Relaxed point defects in SrP3 (C2/m)

Each is one defect in a periodic cell, named by the atoms that it adds and removes. Nearby atoms may have rearranged, and its site needn't be the most stable one. Unless it was free, the lattice is the bulk crystal's, which may come from another functional.

Sr in place of one P atom (P47Sr17, charge -1), loosely relaxed in r2SCAN:
64
Lattice="4.6398 0 10.5624 9.1984 7.3432 0.0088 -9.1984 7.3432 -0.0088" pbc="T T T"
P -1.736 1.81 0.937
P -1.733 12.871 0.944
P 2.699 2.137 0.971
P -0.616 3.704 1.012
P 2.894 5.449 0.952
P -1.796 5.558 0.96
P 3.984 7.343 1.007
P -1.786 9.112 0.967
P 2.892 9.236 0.952
P -0.616 10.974 1.005
P 2.723 12.578 0.957
Sr -4.589 7.385 1.351
Sr 0.689 7.34 1.836
Sr 9.922 7.343 1.789
Sr 5.24 3.752 1.891
Sr 5.23 10.943 1.896
Sr 1.621 11.055 3.342
Sr 1.625 3.655 3.362
Sr 6.213 7.359 3.397
Sr -2.732 7.344 3.942
P 4.055 1.831 4.281
P -1.717 3.671 4.283
P 8.597 5.556 4.343
P -6.324 7.339 4.254
P 2.823 7.341 4.296
P 8.613 9.139 4.338
P -1.718 11.016 4.28
P 4.061 12.85 4.291
P -0.492 5.489 4.364
P 4.006 5.488 4.361
P -0.48 9.204 4.363
P 3.985 9.212 4.366
P 0.629 1.861 6.195
P -3.959 5.529 6.199
P 5.234 5.53 6.227
P 5.237 9.149 6.214
P -3.968 9.15 6.188
P 0.626 12.814 6.19
P 6.389 3.677 6.281
P 0.598 5.482 6.283
P 1.784 7.335 6.313
P 10.967 7.336 6.261
P 0.586 9.187 6.303
P 6.396 10.999 6.28
Sr 3.003 3.695 7.163
Sr 7.623 7.343 7.192
Sr 2.993 10.977 7.159
Sr -1.61 7.342 7.434
Sr 3.982 7.355 8.643
Sr -5.3 7.346 8.686
Sr -0.69 3.749 8.798
Sr -0.696 10.964 8.788
P 0.774 7.309 9.2
P 5.041 3.735 9.549
P 1.877 5.453 9.508
P 1.824 9.203 9.543
P 5.043 10.959 9.545
P 10.899 5.479 9.642
P 9.738 7.344 9.595
P 10.893 9.209 9.636
P 6.214 1.893 9.7
P 6.285 5.54 9.664
P 6.296 9.16 9.653
P 6.205 12.81 9.701

Sr in place of one P atom (P47Sr17, charge +2, atomic moments summing to 0.5 μB), loosely relaxed in r2SCAN:
64
Lattice="4.6398 0 10.5624 9.1984 7.3432 0.0088 -9.1984 7.3432 -0.0088" pbc="T T T"
P -1.725 1.806 0.922
P 2.704 2.213 0.946
P 2.853 5.447 0.929
P -1.769 5.581 0.939
P 2.859 9.215 0.941
P 2.701 12.482 0.934
P -1.716 12.869 0.945
P -0.612 3.701 0.999
P 4.013 7.333 0.992
P -1.757 9.098 0.953
P -0.598 10.973 1.007
Sr -4.63 7.335 1.127
Sr 9.922 7.344 1.825
Sr 5.26 3.754 1.921
Sr 0.672 7.338 1.883
Sr 5.242 10.926 1.902
Sr 1.611 3.675 3.394
Sr 6.223 7.351 3.395
Sr 1.621 11.035 3.397
Sr -2.743 7.385 3.833
P -6.304 7.358 4.224
P 4.061 1.853 4.278
P -1.721 3.677 4.287
P 4.006 5.479 4.345
P 8.606 5.563 4.341
P 2.865 7.353 4.252
P 8.607 9.144 4.329
P -1.714 11.025 4.303
P 4.08 12.868 4.262
P -0.527 5.514 4.409
P -0.504 9.198 4.427
P 4.009 9.231 4.359
P 0.62 1.855 6.176
P -3.96 5.549 6.17
P 5.216 5.539 6.204
P 10.989 7.349 6.227
P -3.958 9.15 6.174
P 5.235 9.155 6.201
P 0.645 12.823 6.164
P 6.38 3.689 6.28
P 0.641 5.484 6.273
P 1.822 7.342 6.257
P 0.657 9.212 6.293
P 6.385 11.014 6.266
Sr 3.002 3.64 7.115
Sr 7.625 7.331 7.148
Sr 3.017 11.044 7.124
Sr -1.612 7.351 7.292
Sr 4.006 7.35 8.587
Sr -0.696 3.681 8.713
Sr -5.272 7.354 8.668
Sr -0.673 11.02 8.72
P 0.939 7.343 8.92
P 5.013 3.761 9.544
P 5.021 10.924 9.547
P 1.774 5.452 9.6
P 9.741 7.334 9.585
P 1.786 9.23 9.605
P 10.89 9.209 9.645
P 6.241 1.944 9.689
P 6.294 5.545 9.654
P 10.917 5.481 9.653
P 6.305 9.133 9.655
P 6.218 12.759 9.689

P in place of one Sr atom (P49Sr15, charge +1), relaxed in r2SCAN:
64
Lattice="4.6398 0 10.5624 9.1984 7.3432 0.0088 -9.1984 7.3432 -0.0088" pbc="T T T"
P -1.675 1.775 0.889
P -1.716 5.527 0.939
P 2.907 5.48 0.908
P -4.989 7.357 0.926
P -1.696 9.155 0.922
P 2.882 9.204 0.904
P -1.689 12.906 0.888
P -0.566 3.649 0.994
P 4.065 7.351 0.95
P -0.564 11.037 0.978
P -6.441 5.699 1.07
P -6.44 9.021 1.053
Sr 5.305 3.699 1.875
Sr 0.684 7.333 1.871
Sr 5.297 10.97 1.87
P -7.544 7.345 2.326
Sr 6.334 7.363 3.282
Sr 1.588 3.72 3.414
Sr -2.934 7.349 3.399
Sr 1.575 10.985 3.397
P -6.281 7.345 4.24
P 4.015 1.896 4.296
P -1.767 3.698 4.296
P 4.056 5.503 4.325
P 8.564 5.506 4.304
P 2.879 7.349 4.281
P -0.61 9.135 4.349
P 4.033 9.209 4.335
P 8.591 9.192 4.312
P -1.777 10.992 4.302
P 4.018 12.796 4.276
P -0.615 5.562 4.356
P 0.61 12.792 6.125
P 0.618 1.873 6.153
P 0.623 5.478 6.201
P 5.189 5.519 6.24
P -4.055 5.557 6.193
P 10.917 7.332 6.203
P -4.04 9.121 6.201
P 0.604 9.196 6.212
P 5.199 9.16 6.226
P 6.315 3.638 6.278
P 1.774 7.342 6.262
P 6.315 11.046 6.265
Sr -1.615 7.327 7.124
Sr 7.591 7.339 7.103
Sr 2.99 3.652 7.182
Sr 2.984 11.018 7.167
Sr -0.65 3.599 8.575
Sr -0.651 11.101 8.595
Sr 3.908 7.342 8.699
Sr -5.224 7.344 8.858
P 0.581 7.35 9.495
P 9.777 7.353 9.527
P 5.199 3.682 9.601
P 10.917 5.472 9.603
P 6.322 5.556 9.623
P 6.326 9.153 9.596
P 10.917 9.23 9.614
P 5.204 11.028 9.59
P 6.391 1.821 9.683
P 1.662 5.439 9.667
P 1.667 9.257 9.664
P 6.394 12.887 9.694

P in place of one Sr atom (P49Sr15, charge -1), relaxed in r2SCAN:
64
Lattice="4.6398 0 10.5624 9.1984 7.3432 0.0088 -9.1984 7.3432 -0.0088" pbc="T T T"
P -6.202 9.401 0.786
P -1.697 1.804 0.876
P -0.568 3.664 0.936
P -1.709 5.545 0.904
P 2.901 5.531 0.93
P -4.978 7.65 0.896
P -1.663 9.2 0.908
P 2.874 9.254 0.917
P -1.692 12.93 0.912
P 4.044 7.393 0.96
P -0.542 11.076 1.003
P -6.23 5.814 1.105
Sr 5.302 3.725 1.866
Sr 0.694 7.354 1.875
Sr 5.289 11.013 1.884
P 1.6 14.125 2.57
Sr 1.574 3.476 3.274
Sr 6.295 7.346 3.284
Sr -2.911 7.361 3.353
Sr 1.54 11.123 3.437
P 4.002 1.773 4.299
P -1.769 3.651 4.31
P 4.008 5.439 4.309
P -0.579 5.485 4.32
P -6.282 7.169 4.254
P 2.858 7.307 4.269
P 8.543 9.129 4.315
P 3.998 9.175 4.329
P 8.417 5.432 4.403
P -0.604 9.124 4.371
P -1.864 10.919 4.372
P 4.149 12.729 4.386
P 0.604 1.789 6.137
P 5.133 5.444 6.234
P 0.593 5.452 6.208
P 10.91 7.244 6.208
P -4.107 9.026 6.239
P 5.189 9.127 6.216
P 0.639 9.178 6.214
P 0.572 12.725 6.157
P 6.245 3.548 6.331
P -3.943 5.522 6.29
P 1.769 7.296 6.258
P 6.365 10.977 6.304
Sr 2.943 3.599 7.148
Sr 7.573 7.275 7.102
Sr -1.59 7.369 7.174
Sr 3.024 11.035 7.174
Sr -0.659 3.607 8.602
Sr 3.957 7.265 8.649
Sr -0.626 11.001 8.663
Sr -5.204 7.327 8.941
P 5.192 3.701 9.526
P 0.65 7.448 9.488
P 9.764 7.364 9.533
P 1.89 9.25 9.532
P 6.362 1.863 9.581
P 1.657 5.485 9.637
P 10.894 5.475 9.634
P 6.359 5.562 9.604
P 6.311 9.18 9.614
P 10.902 9.237 9.597
P 5.256 11.099 9.63
P -2.733 5.603 9.751

P in place of one Sr atom (P49Sr15, charge -3), loosely relaxed in r2SCAN:
64
Lattice="4.6398 0 10.5624 9.1984 7.3432 0.0088 -9.1984 7.3432 -0.0088" pbc="T T T"
P -1.716 1.813 0.923
P -1.717 5.546 0.916
P -6.386 5.615 0.903
P -5.026 7.508 0.905
P -1.669 9.207 0.857
P 2.882 9.224 0.915
P -6.209 9.297 0.865
P -1.662 12.924 0.875
P -0.573 3.663 0.981
P 2.911 5.498 0.982
P 4.051 7.361 0.984
P -0.486 11.069 0.981
Sr 5.324 3.686 1.908
Sr 0.679 7.345 1.87
Sr 5.236 11.059 1.866
P 1.271 13.599 2.134
Sr 1.636 3.439 3.327
Sr 6.363 7.328 3.287
Sr -2.996 7.339 3.39
Sr 1.54 11.029 3.397
P -1.748 3.683 4.281
P -0.535 5.505 4.298
P 4.023 5.476 4.307
P -6.405 7.415 4.259
P 2.895 7.352 4.259
P 4.057 9.202 4.317
P 8.566 9.163 4.34
P 3.925 12.869 4.31
P -0.654 9.138 4.398
P -1.808 11.013 4.421
P 4.101 1.865 4.514
P 8.537 5.498 4.488
P 0.542 1.832 6.232
P 0.661 5.461 6.179
P 5.135 5.509 6.25
P -4.013 5.612 6.172
P 1.798 7.329 6.247
P 0.64 9.194 6.21
P 5.231 9.18 6.209
P 10.942 7.338 6.324
P 6.34 11.078 6.26
P 0.601 12.799 6.295
P 6.349 3.68 6.414
P -3.939 9.135 6.378
Sr -1.572 7.327 7.136
Sr 3.029 11.052 7.14
Sr 2.992 3.564 7.156
Sr 7.576 7.272 7.154
Sr -0.633 3.601 8.579
Sr 3.961 7.297 8.663
Sr -0.635 10.983 8.701
Sr -5.216 7.306 8.948
P -2.723 5.526 9.445
P 0.625 7.42 9.499
P 1.859 9.232 9.501
P 5.236 11.059 9.538
P 6.367 1.83 9.63
P 5.203 3.674 9.576
P 10.871 5.422 9.642
P 1.696 5.487 9.61
P 9.774 7.337 9.55
P 6.335 9.157 9.591
P 10.899 9.224 9.636
P 6.351 5.545 9.667

P in place of one Sr atom (P49Sr15, charge -2, atomic moments summing to 0.4 μB), relaxed in r2SCAN:
64
Lattice="4.6398 0 10.5624 9.1984 7.3432 0.0088 -9.1984 7.3432 -0.0088" pbc="T T T"
P -6.189 9.396 0.772
P -1.715 1.809 0.878
P -0.572 3.66 0.938
P -1.702 5.544 0.905
P 2.889 5.537 0.942
P -4.994 7.619 0.892
P -1.668 9.21 0.913
P 2.874 9.258 0.92
P -1.697 12.925 0.919
P 4.041 7.394 0.971
P -0.537 11.083 1.011
P -6.264 5.798 1.09
Sr 5.302 3.727 1.878
Sr 0.696 7.37 1.884
Sr 5.286 11.034 1.896
P 1.626 14.144 2.584
Sr 1.573 3.455 3.261
Sr -2.923 7.372 3.342
Sr 6.306 7.351 3.276
Sr 1.545 11.159 3.42
P 4.016 1.782 4.302
P -1.775 3.647 4.307
P 4.012 5.441 4.304
P -0.579 5.48 4.312
P -6.291 7.175 4.267
P 2.871 7.311 4.259
P 8.55 9.135 4.327
P 4.006 9.182 4.326
P 8.433 5.442 4.403
P -0.594 9.134 4.361
P -1.852 10.932 4.368
P 4.157 12.746 4.368
P 0.576 1.793 6.186
P 5.135 5.442 6.237
P 0.597 5.451 6.202
P -4.094 9.031 6.237
P 5.186 9.131 6.224
P 0.639 9.174 6.216
P 0.558 12.735 6.193
P 6.258 3.556 6.339
P -3.956 5.519 6.305
P 1.772 7.297 6.257
P 10.89 7.259 6.315
P 6.364 10.985 6.321
Sr 2.948 3.584 7.145
Sr 7.574 7.274 7.117
Sr -1.593 7.353 7.167
Sr 3.021 11.035 7.179
Sr -0.665 3.607 8.595
Sr 3.963 7.261 8.639
Sr -0.63 10.989 8.655
Sr -5.212 7.306 8.926
P 5.192 3.694 9.515
P 0.649 7.434 9.479
P 9.762 7.355 9.519
P 1.896 9.233 9.522
P 6.357 1.852 9.574
P 1.673 5.483 9.626
P 10.891 5.463 9.636
P 6.361 5.551 9.6
P 6.309 9.18 9.613
P 10.905 9.227 9.585
P 5.251 11.101 9.591
P -2.72 5.579 9.674

One Sr vacancy (P96Sr31, charge -2), relaxed in r2SCAN:
127
Lattice="11.4776 -7.3432 -5.2679 -11.4776 -7.3432 5.2679 -13.8381 0 -10.5712" pbc="T T T"
Sr -5.193 -7.342 -12.559
P -8.649 -7.342 -11.564
P 0.509 -7.343 -11.556
P -7.484 -9.19 -11.507
P -7.483 -5.494 -11.507
P -2.986 -9.146 -11.448
P -2.986 -5.536 -11.449
P -15.52 -12.889 -9.672
P -10.952 -12.826 -9.676
P -10.95 -1.863 -9.679
P -15.52 -1.796 -9.675
P -14.389 -11.03 -9.619
P -15.524 -9.154 -9.645
P -10.924 -9.205 -9.646
P -6.358 -9.173 -9.585
P -1.74 -9.208 -9.602
P -9.772 -7.342 -9.588
P -0.58 -7.341 -9.561
P -15.525 -5.53 -9.644
P -10.923 -5.48 -9.645
P -6.359 -5.511 -9.584
P -1.741 -5.477 -9.601
P -14.389 -3.654 -9.62
P -5.21 -11.04 -9.528
P -5.211 -3.645 -9.526
Sr -8.581 -11.052 -8.692
Sr -17.728 -11.028 -8.692
Sr -13.13 -7.342 -8.681
Sr -3.963 -7.343 -8.717
Sr 5.249 -7.342 -8.663
Sr -17.728 -3.655 -8.693
Sr -8.581 -3.633 -8.691
Sr -12.246 -11.206 -7.251
Sr -12.247 -3.475 -7.252
Sr -3.008 -11.015 -7.152
Sr -16.767 -7.342 -7.177
Sr -7.637 -7.342 -7.164
Sr -3.008 -3.67 -7.152
Sr 1.587 -7.343 -7.146
P -6.373 -11.019 -6.269
P -20.164 -7.343 -6.278
P -10.995 -7.342 -6.271
P -1.778 -7.343 -6.279
P 7.407 -7.342 -6.273
P -6.373 -3.665 -6.269
P -5.22 -12.882 -6.211
P -9.797 -12.841 -6.202
P -15.585 -11.022 -6.229
P -18.988 -9.189 -6.247
P -14.389 -9.187 -6.221
P -9.865 -9.22 -6.234
P -5.225 -9.152 -6.22
P -0.625 -9.206 -6.217
P 3.978 -9.157 -6.209
P -18.989 -5.496 -6.247
P -14.389 -5.496 -6.221
P -9.865 -5.464 -6.234
P -5.226 -5.533 -6.22
P -0.624 -5.48 -6.218
P 3.977 -5.528 -6.209
P -15.585 -3.661 -6.229
P -9.796 -1.844 -6.2
P -5.22 -1.803 -6.21
P -8.633 -9.151 -4.366
P -8.634 -5.535 -4.366
P -8.602 -12.874 -4.324
P -4.021 -12.825 -4.331
P -7.464 -11.004 -4.283
P 1.735 -11.015 -4.28
P -13.218 -9.207 -4.325
P -4.02 -9.204 -4.343
P 0.577 -9.154 -4.339
P 5.168 -9.203 -4.323
P -17.831 -9.127 -4.343
P -21.318 -7.344 -4.319
P -12.072 -7.342 -4.274
P -2.866 -7.342 -4.29
P 6.321 -7.342 -4.286
P -17.83 -5.559 -4.345
P -13.218 -5.479 -4.325
P -4.019 -5.48 -4.344
P 0.576 -5.531 -4.34
P 5.169 -5.482 -4.323
P -7.464 -3.682 -4.282
P 1.736 -3.67 -4.28
P -4.022 -1.859 -4.33
P -8.601 -1.812 -4.322
Sr -10.837 -11.02 -3.429
Sr -1.629 -11.035 -3.39
Sr -15.428 -7.343 -3.412
Sr -6.242 -7.342 -3.419
Sr 2.963 -7.342 -3.378
Sr -10.837 -3.666 -3.429
Sr -1.628 -3.649 -3.39
Sr -5.295 -11.001 -1.88
Sr -19.089 -7.343 -1.915
Sr -9.895 -7.343 -1.876
Sr -0.684 -7.342 -1.869
Sr -5.295 -3.685 -1.88
Sr 3.935 -11.009 -1.848
Sr 3.936 -3.675 -1.848
P 1.729 -12.85 -0.984
P -8.657 -11.011 -1.002
P 0.564 -11.015 -1.025
P -13.255 -7.343 -0.975
P -4.058 -7.343 -1.003
P -8.658 -3.674 -1.001
P 0.564 -3.671 -1.026
P 1.729 -1.835 -0.985
P -2.954 -12.794 -0.937
P -12.099 -9.205 -0.925
P -2.902 -9.201 -0.944
P -7.506 -9.146 -0.942
P 1.704 -9.139 -0.946
P -12.098 -5.48 -0.925
P -7.507 -5.538 -0.942
P -2.901 -5.484 -0.944
P 1.705 -5.546 -0.945
P -2.955 -1.89 -0.938
P -6.295 -9.204 0.933
P -10.889 -9.147 0.95
P -6.294 -5.481 0.932
P -14.337 -7.342 1.019
P -5.143 -7.342 0.987
P -10.891 -5.538 0.95
Sr -8.516 -7.342 1.905
Sr -12.149 -7.342 3.664
